Relaxed structures: Hf3Co2Ga4

One point defect at a time was put into Hf3Co2Ga4: Co vacancy (next to 6 Ga and 3 Hf); Co vacancy (next to 3 Ga and 6 Hf); Hf-on-Ga antisite (12-fold site). The perfect cell has 27 atoms. Its lattice was held, and the atoms relaxed.

Hf3Co2Ga4 (P3), relaxed in r2SCAN:
{"group": "P3", "cell": {"a": 6.553, "c": 3.786}, "sites": [["Co", "1a", 0, 0, 0.9999], ["Co", "1b", "1/3", "2/3", 0.4998], ["Ga", "1c", "2/3", "1/3", 0.5001], ["Ga", "3d", 0.0129, 0.2508, 0.4999], ["Hf", "3d", 0.0169, 0.5999, 0.0001]]}

Hf3Co2Ga4 (P3), relaxed in PBEsol:
{"group": "P3", "cell": {"a": 6.55, "c": 3.734}, "sites": [["Co", "1a", 0, 0, 0], ["Co", "1b", "1/3", "2/3", 0.5005], ["Ga", "1c", "2/3", "1/3", 0.5], ["Ga", "3d", 0.011, 0.7595, 0.5], ["Hf", "3d", 0.0177, 0.4164, 0.9998]]}

A neutral Co vacancy (next to 6 Ga and 3 Hf) in Hf3Co2Ga4 (P3), 27-atom cell, relaxed in r2SCAN:
{"group": "R3", "cell": {"a": 11.35, "c": 11.358}, "sites": [["Co", "3a", 0, 0, 0.3306], ["Co", "3a", 0, 0, 0.6694], ["Co", "9b", 0.0005, 0.3338, 0.1663], ["Ga", "9b", 0.0023, 0.6681, 0.5002], ["Ga", "9b", 0.1617, 0.0748, 0.5011], ["Ga", "9b", 0.1638, 0.0752, 0.8344], ["Ga", "9b", 0.164, 0.0774, 0.1641], ["Hf", "9b", 0.055, 0.5178, 0.6691], ["Hf", "9b", 0.0603, 0.521, 0.3346], ["Hf", "9b", 0.0634, 0.523, 0.9968]]}

A neutral Co vacancy (next to 6 Ga and 3 Hf) in Hf3Co2Ga4 (P3), 27-atom cell, relaxed in PBEsol:
{"group": "R3", "cell": {"a": 11.345, "c": 11.201}, "sites": [["Co", "3a", 0, 0, 0.3293], ["Co", "3a", 0, 0, 0.6708], ["Co", "9b", 0.0001, 0.3327, 0.4998], ["Ga", "9b", 0.0021, 0.6683, 0.5002], ["Ga", "9b", 0.1619, 0.0757, 0.5015], ["Ga", "9b", 0.164, 0.0778, 0.1621], ["Ga", "9b", 0.1642, 0.0763, 0.8361], ["Hf", "9b", 0.0542, 0.5172, 0.6684], ["Hf", "9b", 0.0614, 0.5213, 0.335], ["Hf", "9b", 0.0641, 0.5232, 0.9969]]}

A neutral Co vacancy (next to 3 Ga and 6 Hf) in Hf3Co2Ga4 (P3), 27-atom cell, relaxed in r2SCAN:
{"group": "R3", "cell": {"a": 11.35, "c": 11.358}, "sites": [["Co", "3a", 0, 0, 0.4892], ["Co", "3a", 0, 0, 0.8442], ["Co", "9b", 0.0003, 0.668, 0.6666], ["Ga", "9b", 0.0023, 0.335, 0.8336], ["Ga", "9b", 0.1632, 0.7427, 0.1664], ["Ga", "9b", 0.1638, 0.7424, 0.5002], ["Ga", "9b", 0.1644, 0.7415, 0.8331], ["Hf", "9b", 0.0598, 0.1846, 0.6666], ["Hf", "9b", 0.0631, 0.1919, 0.3353], ["Hf", "9b", 0.0631, 0.1906, 0.9981]]}

A neutral Co vacancy (next to 3 Ga and 6 Hf) in Hf3Co2Ga4 (P3), 27-atom cell, relaxed in PBEsol:
{"group": "R3", "cell": {"a": 11.345, "c": 11.201}, "sites": [["Co", "3a", 0, 0, 0.4906], ["Co", "3a", 0, 0, 0.8422], ["Co", "9b", 0.0006, 0.668, 0.6667], ["Ga", "9b", 0.0021, 0.3347, 0.8337], ["Ga", "9b", 0.1638, 0.7438, 0.1664], ["Ga", "9b", 0.1644, 0.7433, 0.5], ["Ga", "9b", 0.1658, 0.7422, 0.8335], ["Hf", "9b", 0.0604, 0.185, 0.6663], ["Hf", "9b", 0.0629, 0.1897, 0.9987], ["Hf", "9b", 0.063, 0.1913, 0.335]]}

A neutral Hf-on-Ga antisite (12-fold site) in Hf3Co2Ga4 (P3), 27-atom cell, relaxed in r2SCAN:
27
Lattice="6.5531 0 3.7858 -3.2766 5.6752 3.7858 -3.2766 -5.6752 3.7858" pbc="T T T"
Ga 1.611 -0.06 1.84
Ga -0.841 -1.368 1.901
Ga -0.728 1.452 1.915
Hf -2.61 -0.098 3.747
Hf -2.042 -3.271 3.792
Hf 1.407 -2.222 3.772
Hf 3.85 -0.065 3.792
Co 0.024 0.02 3.79
Co 6.51 0.01 3.789
Hf 1.281 2.341 3.812
Hf -1.814 3.331 3.882
Ga -0.023 -3.783 5.641
Co 3.289 -1.897 5.645
Co -3.314 -1.852 5.672
Ga -0.869 -1.381 5.659
Ga 1.627 -0.06 5.714
Ga -0.729 1.422 5.701
Ga -3.267 1.892 5.703
Ga 3.3 1.918 5.697
Co 0.016 3.78 5.713
Ga 2.382 4.295 5.699
Hf 1.432 -2.333 7.486
Hf -2.622 -0.122 7.599
Co -0.007 -0.049 7.561
Hf 1.252 2.404 7.551
Ga -0.797 1.447 9.419
Hf 1.509 -0.076 9.475

A neutral Hf-on-Ga antisite (12-fold site) in Hf3Co2Ga4 (P3), 27-atom cell, relaxed in PBEsol:
27
Lattice="6.5498 0 3.7338 -3.2749 5.6723 3.7338 -3.2749 -5.6723 3.7338" pbc="T T T"
Ga 1.617 -0.052 1.81
Ga -0.838 -1.38 1.877
Ga -0.741 1.454 1.893
Hf -2.054 -3.273 3.74
Hf 1.41 -2.212 3.722
Hf -2.603 -0.101 3.695
Hf 3.855 -0.066 3.737
Co 0.027 0.02 3.737
Co 6.499 0.012 3.74
Hf 1.276 2.338 3.755
Hf -1.819 3.337 3.827
Ga -0.022 -3.781 5.558
Co -3.306 -1.858 5.595
Co 3.285 -1.892 5.566
Ga -0.864 -1.389 5.577
Ga 1.636 -0.051 5.639
Ga -0.737 1.427 5.622
Ga -3.264 1.887 5.629
Ga 3.294 1.915 5.621
Co 0.016 3.78 5.634
Ga 2.391 4.279 5.622
Hf 1.427 -2.325 7.385
Hf -2.613 -0.125 7.496
Co -0.01 -0.049 7.457
Hf 1.248 2.399 7.451
Hf 1.516 -0.069 9.347
Ga -0.801 1.448 9.289
